Hexagonal CuZn4As3 from first principles

The formula and the starting structure were drawn at random, so another structure may well be more stable.

The geometry is from PBEsol (GPAW, 550 eV cutoff) under symmetry constraints. Values from the machine-learned potential PET-OMat-S follow a separate relaxation.

Computing times, on virtual CPUs of a shared server
Method | k-points | One run
PBEsol (GPAW) | 10×10×5 | 2.4 min on 2 CPUs
MS2 (VASP) | 10×10×5 | not given
PET-OMat-S | n/a | under 1 s on 1 CPU
One run is the wall time to compute the 8-atom cell from scratch, at fixed geometry with those k-points, plus any analysis of its bands, orbitals and charges, which differs between methods.

A machine-learned potential finds that this structure, once disturbed, distorts and gains at least 148 meV per atom. The density of states is a broadened average over interpolated bands, and can be 20% or more from the value at the Fermi level itself.

The crystal is hexagonal (P-6m2). Its primitive cell in POSCAR format:
CuZn4As3
1.0
4.4049 0 0
-2.2025 3.8148 0
0 0 8.3712
Cu Zn As
1 4 3
Direct
0.6667 0.3333 0.5
0 0 0
0.3333 0.6667 0.1873
0 0 0.5
0.3333 0.6667 0.8127
0.6667 0.3333 0.1523
0.3333 0.6667 0.5
0.6667 0.3333 0.8477

Property | Method and value
Formation energy (eV/atom) | PBEsol gives 0.117, PET-OMat-S gives 0.088
Volume per atom (Å³) | PBEsol gives 17.58, PET-OMat-S gives 18.84
Density of states at E_F (states/eV per atom) | PBEsol gives 0.28

It has no band gap in PBEsol.

At 0 K, PET-OMat-S finds it unstable, with imaginary vibration in a supercell of 32 atoms (down to 30i cm⁻¹). In PBEsol it is unstable against its elements.